Relaxed structures from a DFT study of these cases:
- the reaction Ru(tmm)(CO)3 → Ru(tmm)(CO)2* + CO (Ru(tmm)(CO)3 = tricarbonyl(trimethylenemethane)ruthenium) on β-Si3N4(0001) with 6.0 OH and 6.0 NH per nm²
- the reaction O-H* + Ru(tmm)(CO)3 → O-Ru(CO)3(tmm·H)* (Ru(tmm)(CO)3 = tricarbonyl(trimethylenemethane)ruthenium) on β-Si3N4(0001) with 6.0 OH and 6.0 NH per nm²
- tricarbonyl(trimethylenemethane)ruthenium adsorbed on β-Si3N4(0001) with 6.0 OH and 6.0 NH per nm²

They can include metastable forms and reference structures, such as a clean host or a free molecule. Learned potentials proposed many of the starting structures, and made any amorphous part.

A slab (C7H42N60O12RuSi45), relaxed in r2SCAN+rVV10 with the first 60 atoms held:
167
Lattice="13.1581 0 0 -6.5791 11.3953 0 0 0 30" pbc="T T F"
H 10.907 0.976 6
H 6.859 1.361 6
H 1.971 1.461 6
H 4.328 4.775 6
H 0.28 5.159 6
H 8.55 5.26 6
H -2.251 8.573 6
H 6.859 8.958 6
H 1.971 9.058 6
H 4.546 1.866 6.36
H -0.657 2.727 6.36
H 9.268 3.005 6.359
H -2.033 5.664 6.36
H 5.922 6.525 6.36
H 2.69 6.803 6.359
H 4.546 9.463 6.36
H -0.657 10.323 6.36
H -3.89 10.602 6.359
N 8.772 0 7.197
Si 10.487 0.212 7.197
Si 7.731 1.378 7.197
Si 1.52 2.207 7.197
N -0.203 2.392 7.197
N 4.609 2.426 7.197
N 8.752 2.779 7.197
N 2.193 3.798 7.197
Si 3.908 4.011 7.197
Si 1.152 5.177 7.197
Si 8.099 6.006 7.197
N -1.97 6.225 7.197
N 6.376 6.19 7.197
N 2.173 6.577 7.197
N -4.386 7.597 7.197
Si -2.672 7.809 7.197
Si 7.731 8.975 7.197
Si 1.52 9.804 7.197
N -0.203 9.989 7.197
N 4.609 10.023 7.197
N -4.406 10.375 7.197
N 4.386 0 8.649
N 10.985 1.02 8.649
N 1.97 1.372 8.649
N 6.782 1.406 8.649
Si 5.059 1.591 8.649
Si -1.152 2.42 8.649
Si 9.251 3.586 8.649
N -2.193 3.798 8.649
N 4.406 4.818 8.649
N 0.203 5.205 8.649
N 8.549 5.171 8.649
Si -1.52 5.39 8.649
Si 5.427 6.218 8.649
Si 2.672 7.384 8.649
N 4.386 7.597 8.649
N -2.173 8.617 8.649
N 1.97 8.969 8.649
N 6.782 9.003 8.649
Si 5.059 9.188 8.649
Si -1.152 10.017 8.649
Si -3.908 11.183 8.649
N 8.772 0 10.115
Si 10.491 0.199 10.098
Si 7.739 1.39 10.098
Si 1.504 2.209 10.098
N -0.221 2.396 10.099
N 4.614 2.409 10.099
N 8.764 2.791 10.101
N 2.193 3.798 10.123
Si 3.913 3.997 10.098
Si 1.161 5.189 10.098
Si 8.083 6.008 10.098
N -1.967 6.206 10.101
N 6.358 6.197 10.1
N 2.186 6.59 10.099
N -4.386 7.597 10.121
Si -2.666 7.795 10.098
Si 7.74 8.988 10.098
Si 1.506 9.807 10.098
N -0.22 9.993 10.101
N 4.614 10.007 10.101
N -4.392 10.388 10.1
N 10.992 0.997 11.549
N 1.947 1.376 11.547
N 6.798 1.425 11.549
N 4.413 4.796 11.548
N 0.218 5.222 11.548
N 1.946 8.974 11.549
Si 5.079 1.589 11.564
Si -1.163 2.404 11.564
Si 9.242 3.603 11.565
N 8.521 5.175 11.55
Si -1.501 5.382 11.563
Si 5.412 6.206 11.563
Si 2.663 7.402 11.564
N -2.163 8.59 11.55
N 6.8 9.025 11.55
Si 5.079 9.187 11.565
Si -1.162 10 11.565
Si -3.911 11.202 11.563
N 10.962 3.797 11.665
N 4.385 7.6 11.665
N -2.19 11.394 11.665
Si 10.469 0.226 13.015
Si 7.728 1.357 13.015
Si 1.538 2.215 13.014
N -0.162 2.413 12.96
N 4.569 2.451 12.959
N 8.748 2.738 12.974
Si 3.891 4.023 13.015
Si 1.149 5.157 13.015
Si 8.114 6.016 13.016
N -2.012 6.241 12.971
N 6.411 6.22 12.97
N 2.171 6.53 12.959
Si -2.688 7.818 13.016
Si 7.732 8.956 13.016
Si 1.54 9.813 13.015
N -0.166 10.005 12.974
N 4.576 10.047 12.975
N -4.398 10.33 12.97
N 8.772 0 13.122
N -4.386 7.597 13.146
N 2.193 3.798 13.162
H 9.519 2.64 13.636
H -2.48 5.62 13.63
H 6.107 6.936 13.63
H 4.106 9.429 13.636
H -3.626 10.236 13.63
H -0.467 10.722 13.636
H 4.155 1.834 13.656
H -0.49 3.079 13.657
H 2.911 6.482 13.656
H 1.87 0.424 14.223
H 8.451 4.235 14.238
H 5.275 5.205 14.225
H -0.567 5.764 14.224
H -1.315 9 14.239
H 6.021 9.555 14.238
O 10.881 1.091 14.336
O 6.773 1.282 14.336
O 2.055 1.374 14.315
O 4.36 4.89 14.317
O 0.164 5.13 14.317
O 8.635 5.185 14.321
O -2.23 8.685 14.321
O 6.752 8.92 14.321
O 2.083 9.024 14.335
H 11.807 1.365 14.38
H 6.072 1.946 14.379
H 1.857 8.085 14.38
O -0.193 2.606 16.148
O 2.367 6.464 16.147
O 4.419 2.313 16.15
C 3.569 2.879 16.67
C 0.719 3.064 16.669
C 2.304 5.445 16.667
Ru 2.197 3.799 17.629
C 2.104 2.413 19.389
C 3.447 4.418 19.386
C 1.04 4.578 19.385
H 2.983 1.791 19.505
H 1.15 1.914 19.503
H 4.357 3.842 19.499
H 0.062 4.128 19.497
H 3.545 5.49 19.496
H 1.085 5.654 19.495
C 2.197 3.803 19.71

A slab (C7H42N60O12RuSi45), relaxed in r2SCAN+rVV10 with the first 60 atoms held:
167
Lattice="13.1581 0 0 -6.5791 11.3953 0 0 0 30" pbc="T T F"
H 10.907 0.976 6
H 6.859 1.361 6
H 1.971 1.461 6
H 4.328 4.775 6
H 0.28 5.159 6
H 8.55 5.26 6
H -2.251 8.573 6
H 6.859 8.958 6
H 1.971 9.058 6
H 4.546 1.866 6.36
H -0.657 2.727 6.36
H 9.268 3.005 6.359
H -2.033 5.664 6.36
H 5.922 6.525 6.36
H 2.69 6.803 6.359
H 4.546 9.463 6.36
H -0.657 10.323 6.36
H -3.89 10.602 6.359
N 8.772 0 7.197
Si 10.487 0.212 7.197
Si 7.731 1.378 7.197
Si 1.52 2.207 7.197
N -0.203 2.392 7.197
N 4.609 2.426 7.197
N 8.752 2.779 7.197
N 2.193 3.798 7.197
Si 3.908 4.011 7.197
Si 1.152 5.177 7.197
Si 8.099 6.006 7.197
N -1.97 6.225 7.197
N 6.376 6.19 7.197
N 2.173 6.577 7.197
N -4.386 7.597 7.197
Si -2.672 7.809 7.197
Si 7.731 8.975 7.197
Si 1.52 9.804 7.197
N -0.203 9.989 7.197
N 4.609 10.023 7.197
N -4.406 10.375 7.197
N 4.386 0 8.649
N 10.985 1.02 8.649
N 1.97 1.372 8.649
N 6.782 1.406 8.649
Si 5.059 1.591 8.649
Si -1.152 2.42 8.649
Si 9.251 3.586 8.649
N -2.193 3.798 8.649
N 4.406 4.818 8.649
N 0.203 5.205 8.649
N 8.549 5.171 8.649
Si -1.52 5.39 8.649
Si 5.427 6.218 8.649
Si 2.672 7.384 8.649
N 4.386 7.597 8.649
N -2.173 8.617 8.649
N 1.97 8.969 8.649
N 6.782 9.003 8.649
Si 5.059 9.188 8.649
Si -1.152 10.017 8.649
Si -3.908 11.183 8.649
N 8.772 0.002 10.115
Si 10.493 0.2 10.098
Si 7.74 1.392 10.098
Si 1.504 2.209 10.099
N -0.221 2.397 10.1
N 4.613 2.406 10.101
N 8.765 2.793 10.101
N 2.193 3.798 10.119
Si 3.913 3.995 10.099
Si 1.161 5.189 10.097
Si 8.082 6.007 10.098
N -1.966 6.207 10.101
N 6.357 6.196 10.099
N 2.183 6.591 10.099
N -4.386 7.596 10.122
Si -2.666 7.795 10.098
Si 7.74 8.988 10.098
Si 1.506 9.809 10.098
N -0.221 9.993 10.102
N 4.614 10.007 10.099
N -4.391 10.387 10.1
N 10.998 0.995 11.549
N 6.8 1.431 11.55
N 4.417 4.79 11.549
N 0.219 5.219 11.546
N 1.948 8.98 11.548
N 6.798 9.024 11.549
N 1.942 1.375 11.55
Si 5.079 1.587 11.565
Si -1.163 2.405 11.566
Si 9.246 3.605 11.566
N 8.518 5.174 11.551
Si -1.499 5.384 11.564
Si 5.406 6.205 11.559
Si 2.659 7.405 11.565
N -2.164 8.588 11.551
Si 5.076 9.182 11.56
Si -1.162 9.998 11.568
Si -3.912 11.201 11.564
N -2.193 3.799 11.662
N 4.381 7.598 11.656
N -2.19 11.393 11.668
Si 10.473 0.218 13.013
Si 7.736 1.362 13.014
Si 1.533 2.216 13.019
N -0.169 2.418 12.972
N 4.568 2.444 12.97
N 8.762 2.739 12.977
Si 3.89 4.024 13.019
Si 1.158 5.155 13.01
Si 8.102 6.016 13.012
N -2.012 6.24 12.974
N 6.402 6.228 12.964
N 2.164 6.531 12.952
Si -2.693 7.816 13.015
Si 7.728 8.956 13.015
Si 1.543 9.816 13.015
N -0.164 10.001 12.979
N 4.57 10.036 12.967
N -4.401 10.328 12.968
N 8.775 0.004 13.121
N 2.195 3.793 13.145
N 8.768 7.594 13.151
H 4.101 1.824 13.632
H 9.532 2.648 13.642
H -0.485 3.117 13.645
H -2.474 5.614 13.634
H 6.094 6.938 13.627
H 4.113 9.415 13.634
H -3.629 10.236 13.628
H -0.465 10.719 13.639
H 2.87 6.541 13.684
H 1.865 0.433 14.243
H 6.024 1.953 14.24
H 8.452 4.222 14.217
H 5.269 5.196 14.247
H -0.556 5.748 14.215
H -1.319 8.995 14.247
O 10.913 1.063 14.332
O 6.753 1.317 14.317
O 2.058 1.382 14.321
H 11.819 1.403 14.29
O 4.355 4.881 14.327
O 0.177 5.117 14.313
O 8.594 5.179 14.323
O -2.243 8.701 14.313
O 6.754 8.92 14.325
O 2.105 9.044 14.339
H 6.028 9.56 14.255
H 1.694 8.202 14.556
O 10.926 3.77 15.557
O 0.104 7.681 16.107
C -2.129 4.618 16.325
H 8.701 6.64 16.295
H -3.514 8.201 16.527
C -0.673 7.047 16.667
C -3.78 7.223 16.904
Ru -1.997 6.037 17.588
H 8.557 5.003 18.13
C -3.714 6.974 18.308
C 9.257 5.608 18.692
H -2.387 8.65 18.675
C -0.805 5.144 18.797
C -2.659 7.653 18.996
O -0.116 4.625 19.547
H 9.407 5.33 19.728
H -2.48 7.422 20.039

A slab (C7H42N60O12RuSi45), relaxed in r2SCAN+rVV10 with the first 60 atoms held:
167
Lattice="13.1581 0 0 -6.5791 11.3953 0 0 0 30" pbc="T T F"
H 10.907 0.976 6
H 6.859 1.361 6
H 1.971 1.461 6
H 4.328 4.775 6
H 0.28 5.159 6
H 8.55 5.26 6
H -2.251 8.573 6
H 6.859 8.958 6
H 1.971 9.058 6
H 4.546 1.866 6.36
H -0.657 2.727 6.36
H 9.268 3.005 6.359
H -2.033 5.664 6.36
H 5.922 6.525 6.36
H 2.69 6.803 6.359
H 4.546 9.463 6.36
H -0.657 10.323 6.36
H -3.89 10.602 6.359
N 8.772 0 7.197
Si 10.487 0.212 7.197
Si 7.731 1.378 7.197
Si 1.52 2.207 7.197
N -0.203 2.392 7.197
N 4.609 2.426 7.197
N 8.752 2.779 7.197
N 2.193 3.798 7.197
Si 3.908 4.011 7.197
Si 1.152 5.177 7.197
Si 8.099 6.006 7.197
N -1.97 6.225 7.197
N 6.376 6.19 7.197
N 2.173 6.577 7.197
N -4.386 7.597 7.197
Si -2.672 7.809 7.197
Si 7.731 8.975 7.197
Si 1.52 9.804 7.197
N -0.203 9.989 7.197
N 4.609 10.023 7.197
N -4.406 10.375 7.197
N 4.386 0 8.649
N 10.985 1.02 8.649
N 1.97 1.372 8.649
N 6.782 1.406 8.649
Si 5.059 1.591 8.649
Si -1.152 2.42 8.649
Si 9.251 3.586 8.649
N -2.193 3.798 8.649
N 4.406 4.818 8.649
N 0.203 5.205 8.649
N 8.549 5.171 8.649
Si -1.52 5.39 8.649
Si 5.427 6.218 8.649
Si 2.672 7.384 8.649
N 4.386 7.597 8.649
N -2.173 8.617 8.649
N 1.97 8.969 8.649
N 6.782 9.003 8.649
Si 5.059 9.188 8.649
Si -1.152 10.017 8.649
Si -3.908 11.183 8.649
N 8.772 0.001 10.119
Si 10.493 0.198 10.099
Si 7.741 1.392 10.098
Si 1.504 2.209 10.098
N -0.221 2.399 10.1
N 4.613 2.408 10.099
N 8.767 2.792 10.1
N 2.193 3.799 10.122
Si 3.914 3.996 10.098
Si 1.161 5.19 10.098
Si 8.083 6.008 10.098
N -1.965 6.208 10.102
N 6.357 6.195 10.101
N 2.187 6.589 10.101
N 8.77 7.596 10.115
Si -2.668 7.796 10.098
Si 7.739 8.987 10.098
Si 1.505 9.807 10.097
N -0.221 9.991 10.099
N 4.614 10.006 10.1
N -4.395 10.388 10.098
N 1.944 1.376 11.549
N 6.801 1.431 11.549
N 8.519 5.174 11.55
N -2.17 8.592 11.548
N 1.948 8.976 11.546
N 6.798 9.027 11.549
N 10.996 0.995 11.55
Si 5.081 1.58 11.559
Si -1.166 2.406 11.564
Si 9.243 3.606 11.565
N 4.418 4.791 11.551
N 0.223 5.227 11.551
Si -1.498 5.39 11.568
Si 5.414 6.205 11.566
Si 2.666 7.406 11.564
Si 5.078 9.185 11.566
Si -1.163 9.996 11.565
Si -3.911 11.201 11.56
N -2.192 3.802 11.668
N 4.386 7.597 11.662
N -2.192 11.391 11.656
Si 10.472 0.22 13.019
Si 7.728 1.358 13.019
Si 1.537 2.215 13.015
N -0.165 2.42 12.968
N 4.563 2.431 12.963
N 8.756 2.735 12.971
Si 3.897 4.009 13.012
Si 1.157 5.156 13.016
Si 8.111 6.019 13.015
N 6.406 6.219 12.977
N -2.001 6.253 12.978
N 2.181 6.533 12.974
Si -2.693 7.824 13.015
Si 7.733 8.962 13.014
Si 1.536 9.821 13.01
N -0.16 10.006 12.954
N 4.57 10.04 12.972
N -4.397 10.335 12.966
N 8.775 0.004 13.145
N 8.768 7.598 13.123
N 2.198 3.796 13.151
H 4.102 1.809 13.626
H 9.527 2.64 13.632
H -0.471 3.135 13.629
H -2.469 5.633 13.64
H 2.954 6.446 13.634
H 6.099 6.93 13.642
H 4.123 9.417 13.646
H -3.63 10.247 13.632
H -0.514 10.631 13.675
H 11.849 1.398 14.244
H 6.023 1.965 14.246
H 8.454 4.24 14.241
H 5.276 5.208 14.217
H 1.876 8.039 14.215
H 1.867 0.44 14.255
O 10.931 1.092 14.321
O 6.753 1.33 14.326
O 2.056 1.39 14.325
O 4.376 4.853 14.323
O 0.167 5.103 14.315
O 8.641 5.19 14.318
H -0.547 5.759 14.253
O -2.301 8.696 14.337
O 6.782 8.92 14.333
O 2.056 8.99 14.313
H 6.034 9.535 14.291
H -1.36 8.801 14.513
O 4.431 7.58 15.543
O -0.117 7.641 16.131
H 3.065 4.217 16.3
C 3.653 7.244 16.317
H 1.244 4.254 16.551
C 0.826 7.289 16.684
C 2.228 4.515 16.918
Ru 2.372 6.653 17.595
H 4.575 4.916 18.116
C 2.426 4.7 18.319
H 0.315 5.013 18.709
C 3.707 5.22 18.688
C 2.559 8.135 18.799
C 1.319 5.275 19.019
O 2.674 8.994 19.544
H 3.884 5.49 19.721
H 1.442 5.546 20.06

A slab (C7H42N60O12RuSi45), relaxed in r2SCAN+rVV10 with the first 60 atoms held:
167
Lattice="13.1581 0 0 -6.5791 11.3953 0 0 0 30" pbc="T T F"
H 10.907 0.976 6
H 6.859 1.361 6
H 1.971 1.461 6
H 4.328 4.775 6
H 0.28 5.159 6
H 8.55 5.26 6
H -2.251 8.573 6
H 6.859 8.958 6
H 1.971 9.058 6
H 4.546 1.866 6.36
H -0.657 2.727 6.36
H 9.268 3.005 6.359
H -2.033 5.664 6.36
H 5.922 6.525 6.36
H 2.69 6.803 6.359
H 4.546 9.463 6.36
H -0.657 10.323 6.36
H -3.89 10.602 6.359
N 8.772 0 7.197
Si 10.487 0.212 7.197
Si 7.731 1.378 7.197
Si 1.52 2.207 7.197
N -0.203 2.392 7.197
N 4.609 2.426 7.197
N 8.752 2.779 7.197
N 2.193 3.798 7.197
Si 3.908 4.011 7.197
Si 1.152 5.177 7.197
Si 8.099 6.006 7.197
N -1.97 6.225 7.197
N 6.376 6.19 7.197
N 2.173 6.577 7.197
N -4.386 7.597 7.197
Si -2.672 7.809 7.197
Si 7.731 8.975 7.197
Si 1.52 9.804 7.197
N -0.203 9.989 7.197
N 4.609 10.023 7.197
N -4.406 10.375 7.197
N 4.386 0 8.649
N 10.985 1.02 8.649
N 1.97 1.372 8.649
N 6.782 1.406 8.649
Si 5.059 1.591 8.649
Si -1.152 2.42 8.649
Si 9.251 3.586 8.649
N -2.193 3.798 8.649
N 4.406 4.818 8.649
N 0.203 5.205 8.649
N 8.549 5.171 8.649
Si -1.52 5.39 8.649
Si 5.427 6.218 8.649
Si 2.672 7.384 8.649
N 4.386 7.597 8.649
N -2.173 8.617 8.649
N 1.97 8.969 8.649
N 6.782 9.003 8.649
Si 5.059 9.188 8.649
Si -1.152 10.017 8.649
Si -3.908 11.183 8.649
N 8.772 -0.001 10.116
Si 10.491 0.2 10.099
Si 7.739 1.389 10.099
Si 1.504 2.209 10.098
N -0.221 2.397 10.099
N 4.615 2.409 10.099
N 8.764 2.791 10.1
N 2.192 3.799 10.123
Si 3.913 3.997 10.098
Si 1.16 5.19 10.099
Si 8.084 6.008 10.098
N -1.967 6.206 10.1
N 6.358 6.197 10.1
N 2.188 6.589 10.099
N -4.386 7.597 10.12
Si -2.665 7.795 10.098
Si 7.74 8.988 10.098
Si 1.505 9.806 10.097
N -0.221 9.993 10.1
N 4.614 10.007 10.101
N -4.392 10.388 10.1
N 10.991 0.997 11.55
N 1.948 1.378 11.547
N 6.799 1.424 11.55
N 4.413 4.798 11.547
N 0.219 5.228 11.55
N 8.521 5.174 11.55
N 1.943 8.971 11.547
N 6.8 9.026 11.55
Si 5.079 1.59 11.565
Si -1.163 2.404 11.566
Si 9.241 3.602 11.565
Si -1.502 5.382 11.563
Si 5.413 6.206 11.561
Si 2.666 7.402 11.563
N -2.161 8.59 11.55
Si 5.08 9.188 11.566
Si -1.163 10.002 11.565
Si -3.911 11.204 11.563
N 4.388 0 11.663
N 10.962 3.796 11.664
N 4.387 7.601 11.665
Si 10.47 0.226 13.018
Si 7.727 1.356 13.018
Si 1.54 2.217 13.016
N -0.159 2.415 12.957
N 4.572 2.454 12.959
N 8.747 2.736 12.975
Si 3.893 4.022 13.015
Si 1.149 5.157 13.019
Si 8.115 6.016 13.015
N -2.016 6.238 12.971
N 6.412 6.222 12.969
N 2.182 6.53 12.968
Si -2.688 7.818 13.016
Si 7.733 8.957 13.016
Si 1.538 9.813 13.013
N -0.167 10.01 12.972
N 4.576 10.048 12.975
N -4.397 10.33 12.969
N -4.385 7.597 13.144
N 2.193 11.393 13.125
N 2.195 3.801 13.164
H 9.517 2.642 13.638
H -2.492 5.618 13.626
H 2.956 6.435 13.625
H 6.112 6.945 13.624
H 4.106 9.428 13.636
H -3.627 10.239 13.632
H -0.47 10.723 13.636
H 4.171 1.839 13.665
H -0.495 3.061 13.669
H 1.869 0.424 14.223
H 8.451 4.237 14.243
H 5.285 5.218 14.194
H -0.589 5.767 14.186
H 1.88 8.034 14.243
H -1.314 8.997 14.247
H 6.023 9.554 14.243
O 10.872 1.092 14.34
O 6.777 1.273 14.34
O 2.059 1.373 14.313
O 4.37 4.906 14.305
O 0.156 5.152 14.313
O 8.637 5.187 14.32
O -2.23 8.684 14.321
O 6.752 8.916 14.319
O 2.069 8.984 14.316
H 11.798 1.35 14.423
H 6.086 1.943 14.416
O 4.426 2.282 16.112
O -0.208 2.56 16.121
H 3.236 5.761 16.375
H 1.396 5.878 16.385
C 3.562 2.731 16.719
C 0.702 2.906 16.727
C 2.304 5.589 16.898
Ru 2.178 3.524 17.765
C 2.307 5.526 18.325
H 4.439 5.138 18.431
H 0.145 5.409 18.451
C 3.482 4.951 18.903
C 1.075 5.103 18.914
C 2.098 2.155 19.102
O 2.053 1.364 19.926
H 3.504 4.768 19.97
H 1.04 4.924 19.981

A slab (C7H42N60O12RuSi45), relaxed in r2SCAN+rVV10 with the first 60 atoms held:
167
Lattice="13.1581 0 0 -6.5791 11.3953 0 0 0 30" pbc="T T F"
H 10.907 0.976 6
H 6.859 1.361 6
H 1.971 1.461 6
H 4.328 4.775 6
H 0.28 5.159 6
H 8.55 5.26 6
H -2.251 8.573 6
H 6.859 8.958 6
H 1.971 9.058 6
H 4.546 1.866 6.36
H -0.657 2.727 6.36
H 9.268 3.005 6.359
H -2.033 5.664 6.36
H 5.922 6.525 6.36
H 2.69 6.803 6.359
H 4.546 9.463 6.36
H -0.657 10.323 6.36
H -3.89 10.602 6.359
N 8.772 0 7.197
Si 10.487 0.212 7.197
Si 7.731 1.378 7.197
Si 1.52 2.207 7.197
N -0.203 2.392 7.197
N 4.609 2.426 7.197
N 8.752 2.779 7.197
N 2.193 3.798 7.197
Si 3.908 4.011 7.197
Si 1.152 5.177 7.197
Si 8.099 6.006 7.197
N -1.97 6.225 7.197
N 6.376 6.19 7.197
N 2.173 6.577 7.197
N -4.386 7.597 7.197
Si -2.672 7.809 7.197
Si 7.731 8.975 7.197
Si 1.52 9.804 7.197
N -0.203 9.989 7.197
N 4.609 10.023 7.197
N -4.406 10.375 7.197
N 4.386 0 8.649
N 10.985 1.02 8.649
N 1.97 1.372 8.649
N 6.782 1.406 8.649
Si 5.059 1.591 8.649
Si -1.152 2.42 8.649
Si 9.251 3.586 8.649
N -2.193 3.798 8.649
N 4.406 4.818 8.649
N 0.203 5.205 8.649
N 8.549 5.171 8.649
Si -1.52 5.39 8.649
Si 5.427 6.218 8.649
Si 2.672 7.384 8.649
N 4.386 7.597 8.649
N -2.173 8.617 8.649
N 1.97 8.969 8.649
N 6.782 9.003 8.649
Si 5.059 9.188 8.649
Si -1.152 10.017 8.649
Si -3.908 11.183 8.649
N 8.773 0.004 10.116
Si 10.493 0.2 10.098
Si 7.738 1.391 10.102
Si 1.505 2.21 10.097
N -0.22 2.401 10.098
N 4.614 2.405 10.103
N 8.765 2.792 10.099
N 2.194 3.799 10.12
Si 3.915 3.993 10.099
Si 1.162 5.19 10.098
Si 8.081 6.005 10.098
N -1.966 6.21 10.1
N 6.356 6.193 10.102
N 2.186 6.591 10.101
N 8.768 7.595 10.121
Si -2.67 7.797 10.096
Si 7.738 8.987 10.096
Si 1.511 9.808 10.098
N -0.218 9.988 10.099
N 4.616 10.007 10.1
N -4.396 10.387 10.097
N 11.003 0.995 11.548
N 1.938 1.374 11.549
N 0.22 5.225 11.548
N -2.183 8.601 11.548
N 1.979 8.989 11.542
N 6.797 9.023 11.548
N 6.8 1.429 11.555
Si 5.081 1.581 11.57
Si -1.165 2.41 11.56
Si 9.243 3.6 11.564
N 4.415 4.786 11.553
N 8.518 5.171 11.551
Si -1.499 5.388 11.562
Si 5.409 6.197 11.565
Si 2.664 7.407 11.564
Si 5.074 9.182 11.563
Si -1.157 9.999 11.566
Si -3.912 11.203 11.556
N -2.195 3.803 11.662
N 4.387 7.593 11.666
N -2.194 11.39 11.657
N -0.139 9.984 12.926
Si 10.479 0.224 13.017
Si 7.727 1.347 13.028
Si 1.532 2.217 13.015
N -0.171 2.429 12.966
N 4.565 2.437 12.974
N 8.759 2.73 12.969
Si 3.889 4.013 13.021
Si 1.153 5.158 13.014
Si 8.108 6.009 13.014
N -2.015 6.248 12.97
N 6.406 6.21 12.974
N 2.168 6.535 12.964
Si -2.694 7.821 12.998
Si 7.729 8.957 13.008
Si 1.543 9.817 13.012
N 4.58 10.039 12.976
N -4.401 10.331 12.964
N 8.788 0.001 13.14
N 2.19 3.796 13.146
N 8.763 7.59 13.15
H 9.534 2.63 13.625
H -0.471 3.15 13.622
H -2.481 5.618 13.622
H 6.097 6.922 13.635
H 4.094 9.421 13.627
H -3.614 10.244 13.606
H 4.13 1.813 13.654
H 2.916 6.482 13.653
H -0.605 10.251 13.785
H 1.87 0.427 14.217
H 11.86 1.416 14.219
H 8.465 4.228 14.232
H 6.016 9.558 14.222
O 10.949 1.092 14.318
O 2.029 1.379 14.322
H 6.043 1.954 14.299
O 4.346 4.879 14.327
O 0.17 5.111 14.318
H 5.265 5.184 14.252
O 8.636 5.182 14.323
H -0.526 5.785 14.266
O -2.209 8.74 14.265
O 6.759 8.938 14.325
O 2.071 9.016 14.336
O 6.789 1.34 14.356
H 1.785 8.092 14.359
H -2.613 8.54 15.125
O 4.347 0.122 15.884
H -4.672 8.541 16.201
H -3.749 6.971 16.42
O 0.051 7.574 16.458
C -2.232 10.619 16.594
C -3.991 7.955 16.81
C -0.805 8.158 16.942
Ru -2.271 9.093 17.751
H -4.924 10.099 18.083
C -4.048 8.122 18.232
H -2.769 6.413 18.611
C -4.282 9.459 18.675
C -3.07 7.389 18.971
C -1.245 9.889 19.155
H -4.237 9.676 19.735
H -2.991 7.55 20.039
O -0.658 10.35 20.02
